Relaxed structures: Fm-3m La(100) on F-43m BN(110)

2 cells of La(100) on 3 of BN(110), with [011] along [001]; the film is strained by +3.1% and −2.8% in the plane and +0.2% along its normal. The learned potential PET-MAD placed the film on the substrate, for up to three pairs of terminations. DFT then relaxed up to 6 Å on each side of the interface, with the rest of the substrate held and the rest of the film rigid, and the same atoms of each slab alone.

The interface (B33La10N33), relaxed in r2SCAN+rVV10:
76
Lattice="0 3.6106 0 -7.6592 0 0 0 0 38.4" pbc="T T F"
N -6.383 2.765 6.561
N -3.83 2.765 6.561
N -1.277 2.765 6.561
B -5.107 3.421 6.78
B -2.554 3.421 6.78
B -0.001 3.421 6.78
N -5.106 0.923 7.802
N -2.553 0.923 7.802
N 0 0.923 7.802
B -6.383 1.801 7.784
B -3.83 1.801 7.784
B -1.277 1.801 7.784
N -6.383 2.706 9.109
N -3.83 2.706 9.109
N -1.277 2.706 9.109
B -5.106 3.607 9.125
B -2.553 3.607 9.125
B 0 3.607 9.125
N -5.106 0.903 10.377
N -2.553 0.903 10.377
N 0 0.903 10.377
B -6.383 1.805 10.377
B -3.83 1.805 10.377
B -1.276 1.805 10.377
B -5.106 0 11.654
B -2.553 0 11.654
B 0 0 11.654
N -6.383 2.708 11.654
N -3.83 2.708 11.654
N -1.276 2.708 11.654
N -5.106 0.903 12.93
N -2.553 0.903 12.93
N 0 0.903 12.93
B -6.383 1.805 12.93
B -3.83 1.805 12.93
B -1.276 1.805 12.93
B -5.106 0 14.207
B -2.553 0 14.207
B 0 0 14.207
N -6.383 2.708 14.207
N -3.83 2.708 14.207
N -1.276 2.708 14.207
N -5.106 0.903 15.483
N -2.553 0.903 15.483
N 0 0.903 15.483
B -6.383 1.805 15.483
B -3.83 1.805 15.483
B -1.276 1.805 15.483
B -2.553 3.597 16.738
N -6.383 2.71 16.761
N -3.83 2.702 16.754
N -1.276 2.704 16.753
B -7.654 3.609 16.759
B -5.112 3.607 16.756
B -3.838 1.79 18.046
B -1.266 1.791 18.047
N -7.655 0.917 18.052
N -5.111 0.917 18.053
N -2.553 0.906 18.05
B -6.385 1.807 18.075
B -2.551 3.433 19.103
B -7.648 3.542 19.245
B -5.122 3.525 19.224
N -6.382 2.721 19.323
N -3.824 2.745 19.28
N -1.284 2.741 19.275
La -4.585 2.024 21.504
La -0.469 2.053 21.488
La -2.535 0.098 24.293
La -6.339 0.453 24.376
La -4.431 2.003 26.892
La -0.601 2.003 26.892
La -6.34 0.186 29.609
La -2.51 0.186 29.609
La -4.428 1.982 31.969
La -0.598 1.982 31.969

The strained slab of Fm-3m La(100) alone (La10), relaxed in r2SCAN+rVV10:
10
Lattice="0 3.6106 0 -7.6592 0 0 0 0 24" pbc="T T F"
La -4.433 2.214 7.023
La -0.608 2.215 7.027
La -6.348 0.424 9.513
La -2.521 0.405 9.482
La -4.438 2.223 12.019
La -0.609 2.223 12.019
La -6.347 0.407 14.736
La -2.518 0.407 14.736
La -4.435 2.203 17.095
La -0.606 2.203 17.095
